Relaxed structures: Rh(111) on Al-ended LiAlO2(101) (γ-LiAlO2 structure)

The metal film is strained to fit the substrate, and the learned potential PET-MAD placed it. DFT then relaxed the substrate's upper half and the film's two nearest planes, with the rest of the film rigid.

The interface (24 Al, 24 Li, 48 O and 52 Rh atoms), relaxed in r2SCAN+rVV10:
148
Lattice="8.0807 -5.1427 0 8.0807 5.1427 0 0 0 30.8779" pbc="T T F"
Li 9.584 -2.562 5.5
Li 9.584 2.581 5.5
O 8.495 -3.87 6.081
O 8.495 1.273 6.081
Li 8.352 -0.589 6.254
Li 8.352 4.554 6.254
O 2.056 -1.148 6.477
O 10.137 -1.148 6.477
Li 2.047 0.66 6.793
Li 10.128 0.66 6.793
Li 5.678 -0.898 7.146
Li 13.758 -0.898 7.146
O 5.776 1.044 7.212
O 13.856 1.044 7.212
Al 7.399 -3.447 7.369
Al 7.399 1.695 7.369
O 7.33 -1.665 7.586
O 7.33 3.477 7.586
Al 2.741 -1.69 7.976
Al 10.822 -1.69 7.976
O 3.009 1.705 7.983
O 11.09 1.705 7.983
O 4.24 -0.852 8.418
O 12.321 -0.852 8.418
Al 4.511 0.915 8.41
Al 12.592 0.915 8.41
O 8.052 -4.273 8.824
O 8.052 0.87 8.824
Al 8.032 -0.891 9.026
Al 8.032 4.252 9.026
O 9.645 -1.52 9.306
O 9.645 3.623 9.306
Li 9.677 -3.51 9.478
Li 9.677 1.633 9.478
Li 5.18 -1.602 9.969
Li 13.261 -1.602 9.969
O 5.033 1.492 9.987
O 13.114 1.492 9.987
Li 6.842 -4.16 10.406
O 6.989 -1.081 10.438
Li 6.842 0.983 10.406
O 6.989 4.062 10.438
Li 2.348 -0.959 10.96
Li 10.429 -0.959 10.96
O 2.381 1.067 11.124
O 10.461 1.067 11.124
Al 4.003 1.671 11.402
Al 12.084 1.671 11.402
O 4.006 -1.711 11.609
O 12.077 -1.715 11.617
O 7.752 -3.426 11.977
Al 7.555 -1.673 11.994
O 7.751 1.709 11.97
Al 7.557 3.464 11.989
Al 9.244 -4.247 12.393
O 9.051 -0.864 12.426
Al 9.244 0.891 12.386
O 9.046 4.284 12.418
O 4.719 0.879 12.791
O 12.786 0.856 12.781
Al 4.722 -0.873 12.971
Al 12.81 -0.891 12.979
O 6.346 -1.467 13.273
O 6.351 3.653 13.268
Li 6.301 -3.489 13.485
Li 6.353 1.626 13.494
Li 10.05 -1.626 13.883
O 9.825 1.489 13.928
Li 10.032 3.515 13.867
O 9.824 -3.66 13.951
O 11.833 -1.083 14.44
O 3.712 -1.041 14.403
Li 11.602 0.935 14.455
Li 3.56 0.967 14.477
Li 7.148 4.253 14.904
Li 7.134 -0.921 14.951
O 7.152 -4.031 15.134
O 7.209 1.052 15.198
Al 8.764 -3.418 15.334
Al 8.82 1.707 15.359
O 8.787 3.464 15.447
O 8.817 -1.668 15.485
O 12.663 1.756 15.77
Al 4.304 -1.689 15.914
O 4.616 1.752 15.911
Al 12.458 -1.684 15.96
Al 14.043 0.95 16.448
O 5.708 -0.81 16.514
O 13.928 -0.832 16.466
Al 6.025 0.931 16.515
O 9.352 -4.269 16.743
O 9.63 0.876 16.669
Al 9.502 -0.855 16.844
Al 9.43 4.273 16.826
O 3.029 -1.343 17.075
O 11.194 -1.335 17.144
Rh 8.466 -4.142 18.743
Rh 14.567 -0.996 18.682
Rh 5.996 -3.333 18.837
Rh 7.872 -1.372 18.837
Rh 5.412 -0.634 18.783
Rh 9.61 0.803 18.825
Rh 7.157 1.456 18.801
Rh 10.356 -2.191 18.92
Rh 12.092 -0.084 18.853
Rh 2.912 0.192 18.91
Rh 4.712 2.092 18.887
Rh 11.533 2.65 18.851
Rh 8.972 3.354 18.987
Rh 15.031 0.572 20.916
Rh 12.528 1.383 20.934
Rh 8.818 -2.585 20.964
Rh 6.332 -1.785 21.03
Rh 13.121 -1.367 20.98
Rh 3.851 -1.011 21.01
Rh 10.647 -0.564 21.007
Rh 1.343 -0.207 21.02
Rh 8.172 0.175 20.974
Rh 5.702 0.956 20.984
Rh 3.21 1.718 21.018
Rh 10.044 2.162 21.042
Rh 7.504 3.001 21.027
Rh 9.791 -3.808 23.124
Rh 7.304 -3.017 23.124
Rh 4.818 -2.226 23.124
Rh 11.655 -1.83 23.124
Rh 2.332 -1.435 23.124
Rh 9.169 -1.039 23.124
Rh 6.683 -0.248 23.124
Rh 13.52 0.148 23.124
Rh 4.196 0.543 23.124
Rh 11.034 0.939 23.124
Rh 8.547 1.73 23.124
Rh 6.061 2.521 23.124
Rh 7.926 4.499 23.124
Rh 8.34 -4.204 25.311
Rh 5.854 -3.413 25.311
Rh 10.205 -2.226 25.311
Rh 7.719 -1.435 25.311
Rh 5.232 -0.643 25.311
Rh 12.07 -0.248 25.311
Rh 2.746 0.148 25.311
Rh 9.583 0.543 25.311
Rh 7.097 1.334 25.311
Rh 4.611 2.126 25.311
Rh 11.448 2.521 25.311
Rh 8.962 3.312 25.311
Rh 6.475 4.104 25.311

The substrate's slab alone (24 Al, 24 Li and 48 O atoms), relaxed in r2SCAN+rVV10:
96
Lattice="8.0807 -5.1427 0 8.0807 5.1427 0 0 0 30.8779" pbc="T T F"
Li 9.584 -2.562 5.5
Li 9.584 2.581 5.5
O 8.495 -3.87 6.081
O 8.495 1.273 6.081
Li 8.352 -0.589 6.254
Li 8.352 4.554 6.254
O 2.056 -1.148 6.477
O 10.137 -1.148 6.477
Li 2.047 0.66 6.793
Li 10.128 0.66 6.793
Li 5.678 -0.898 7.146
Li 13.758 -0.898 7.146
O 5.776 1.044 7.212
O 13.856 1.044 7.212
Al 7.399 -3.447 7.369
Al 7.399 1.695 7.369
O 7.33 -1.665 7.586
O 7.33 3.477 7.586
Al 2.741 -1.69 7.976
Al 10.822 -1.69 7.976
O 3.009 1.705 7.983
O 11.09 1.705 7.983
O 4.24 -0.852 8.418
O 12.321 -0.852 8.418
Al 4.511 0.915 8.41
Al 12.592 0.915 8.41
O 8.052 -4.273 8.824
O 8.052 0.87 8.824
Al 8.032 -0.891 9.026
Al 8.032 4.252 9.026
O 9.645 -1.52 9.306
O 9.645 3.623 9.306
Li 9.677 -3.51 9.478
Li 9.677 1.633 9.478
Li 5.18 -1.602 9.969
Li 13.261 -1.602 9.969
O 5.033 1.492 9.987
O 13.114 1.492 9.987
Li 6.842 -4.16 10.406
O 6.989 -1.081 10.438
Li 6.842 0.983 10.406
O 6.989 4.062 10.438
Li 2.348 -0.959 10.96
Li 10.429 -0.959 10.96
O 2.381 1.067 11.124
O 10.461 1.067 11.124
Al 4.003 1.671 11.402
Al 12.084 1.671 11.402
O 3.991 -1.72 11.627
O 12.072 -1.72 11.627
O 7.775 -3.423 11.932
O 7.774 1.72 11.932
Al 7.569 -1.668 11.979
Al 7.569 3.474 11.978
Al 9.25 -4.248 12.403
O 9.054 -0.861 12.438
Al 9.25 0.894 12.402
O 9.053 4.282 12.438
O 4.701 0.849 12.793
O 12.781 0.849 12.793
Al 4.706 -0.908 13.011
Al 12.786 -0.909 13.012
O 6.343 -1.497 13.232
O 6.343 3.645 13.232
Li 6.366 -3.508 13.309
Li 6.368 1.633 13.308
Li 10.038 -1.657 13.903
Li 10.038 3.487 13.902
O 9.811 -3.663 13.964
O 9.812 1.481 13.962
Li 3.499 0.972 14.427
Li 11.578 0.971 14.429
O 3.714 -1.076 14.465
O 11.794 -1.076 14.466
Li 7.18 -1.13 14.926
Li 7.181 4.013 14.925
O 7.158 -3.96 14.967
O 7.16 1.178 14.967
Al 8.785 -3.451 15.401
Al 8.787 1.691 15.399
O 8.855 -1.702 15.575
O 8.855 3.44 15.574
O 4.499 1.724 15.887
O 12.578 1.724 15.888
Al 5.865 0.762 15.993
Al 13.945 0.765 15.994
Al 4.282 -1.695 16.063
Al 12.363 -1.695 16.064
O 5.839 -0.897 16.3
O 13.919 -0.895 16.3
Al 1.642 -0.75 16.729
Al 9.724 -0.75 16.729
O 9.169 -4.31 16.83
O 9.18 0.833 16.825
O 3.117 -1.309 17.258
O 11.199 -1.314 17.26

The substrate's slab alone (24 Al, 24 Li and 48 O atoms), relaxed in r2SCAN+rVV10:
96
Lattice="8.0807 -5.1427 0 8.0807 5.1427 0 0 0 30.8779" pbc="T T F"
Li 9.584 -2.562 5.5
Li 9.584 2.581 5.5
O 8.495 -3.87 6.081
O 8.495 1.273 6.081
Li 8.352 -0.589 6.254
Li 8.352 4.554 6.254
O 2.056 -1.148 6.477
O 10.137 -1.148 6.477
Li 2.047 0.66 6.793
Li 10.128 0.66 6.793
Li 5.678 -0.898 7.146
Li 13.758 -0.898 7.146
O 5.776 1.044 7.212
O 13.856 1.044 7.212
Al 7.399 -3.447 7.369
Al 7.399 1.695 7.369
O 7.33 -1.665 7.586
O 7.33 3.477 7.586
Al 2.741 -1.69 7.976
Al 10.822 -1.69 7.976
O 3.009 1.705 7.983
O 11.09 1.705 7.983
O 4.24 -0.852 8.418
O 12.321 -0.852 8.418
Al 4.511 0.915 8.41
Al 12.592 0.915 8.41
O 8.052 -4.273 8.824
O 8.052 0.87 8.824
Al 8.032 -0.891 9.026
Al 8.032 4.252 9.026
O 9.645 -1.52 9.306
O 9.645 3.623 9.306
Li 9.677 -3.51 9.478
Li 9.677 1.633 9.478
Li 5.18 -1.602 9.969
Li 13.261 -1.602 9.969
O 5.033 1.492 9.987
O 13.114 1.492 9.987
Li 6.842 -4.16 10.406
O 6.989 -1.081 10.438
Li 6.842 0.983 10.406
O 6.989 4.062 10.438
Li 2.348 -0.959 10.96
Li 10.429 -0.959 10.96
O 2.381 1.067 11.124
O 10.461 1.067 11.124
Al 4.003 1.671 11.403
Al 12.084 1.671 11.403
O 3.99 -1.72 11.621
O 12.071 -1.72 11.621
O 7.775 -3.423 11.936
O 7.775 1.719 11.936
Al 7.569 -1.664 11.98
Al 7.569 3.478 11.98
Al 9.25 -4.252 12.404
O 9.059 -0.864 12.426
Al 9.25 0.891 12.404
O 9.059 4.278 12.426
O 4.697 0.849 12.797
O 12.777 0.849 12.797
Al 4.698 -0.911 13.009
Al 12.779 -0.911 13.009
O 6.336 -1.492 13.225
O 6.336 3.651 13.225
Li 6.371 -3.526 13.283
Li 6.371 1.617 13.283
Li 10.017 -1.641 13.913
Li 10.017 3.502 13.913
O 9.802 -3.681 13.975
O 9.802 1.462 13.975
Li 3.493 0.965 14.426
Li 11.574 0.965 14.426
O 3.705 -1.086 14.46
O 11.786 -1.086 14.46
O 7.117 -3.696 15.026
Li 7.044 -1.596 15.017
O 7.117 1.447 15.026
Li 7.044 3.547 15.017
Al 8.812 -3.441 15.426
Al 8.812 1.701 15.426
O 8.882 -1.691 15.581
O 8.882 3.452 15.581
O 4.474 1.71 15.897
O 12.554 1.711 15.897
Al 5.866 0.767 15.96
Al 13.947 0.767 15.96
Al 4.266 -1.702 16.061
Al 12.347 -1.702 16.061
O 5.831 -0.893 16.265
O 13.911 -0.893 16.265
Al 1.644 -0.741 16.746
Al 9.725 -0.741 16.746
O 9.148 -4.312 16.853
O 9.148 0.83 16.853
O 3.125 -1.293 17.269
O 11.206 -1.293 17.269

The strained film alone (52 Rh atoms), relaxed in r2SCAN+rVV10:
52
Lattice="8.0807 -5.1427 0 8.0807 5.1427 0 0 0 30.8779" pbc="T T F"
Rh 9.063 -3.603 19.617
Rh 6.576 -2.812 19.617
Rh 4.09 -2.02 19.617
Rh 10.928 -1.625 19.617
Rh 8.441 -0.834 19.617
Rh 15.279 -0.438 19.617
Rh 5.955 -0.042 19.617
Rh 12.792 0.353 19.617
Rh 3.468 0.749 19.617
Rh 10.306 1.144 19.617
Rh 7.82 1.936 19.617
Rh 5.333 2.727 19.617
Rh 9.684 3.914 19.617
Rh 7.556 -4.045 21.748
Rh 9.421 -2.067 21.748
Rh 6.934 -1.275 21.748
Rh 13.772 -0.88 21.748
Rh 4.448 -0.484 21.748
Rh 11.285 -0.089 21.748
Rh 1.961 0.307 21.748
Rh 8.799 0.703 21.748
Rh 6.312 1.494 21.748
Rh 13.15 1.889 21.748
Rh 3.826 2.285 21.748
Rh 10.664 2.681 21.748
Rh 8.177 3.472 21.748
Rh 10.41 -3.29 23.881
Rh 7.924 -2.499 23.881
Rh 5.437 -1.708 23.881
Rh 12.275 -1.312 23.881
Rh 2.951 -0.917 23.881
Rh 9.788 -0.521 23.881
Rh 0.465 -0.126 23.881
Rh 7.302 0.27 23.881
Rh 14.14 0.666 23.881
Rh 4.816 1.061 23.881
Rh 11.653 1.457 23.881
Rh 9.167 2.248 23.881
Rh 6.681 3.039 23.881
Rh 8.96 -3.686 26.068
Rh 6.473 -2.895 26.068
Rh 3.987 -2.104 26.068
Rh 10.824 -1.708 26.068
Rh 8.338 -0.917 26.068
Rh 15.176 -0.521 26.068
Rh 5.852 -0.126 26.068
Rh 12.689 0.27 26.068
Rh 3.365 0.666 26.068
Rh 10.203 1.061 26.068
Rh 7.717 1.852 26.068
Rh 5.23 2.644 26.068
Rh 9.581 3.83 26.068
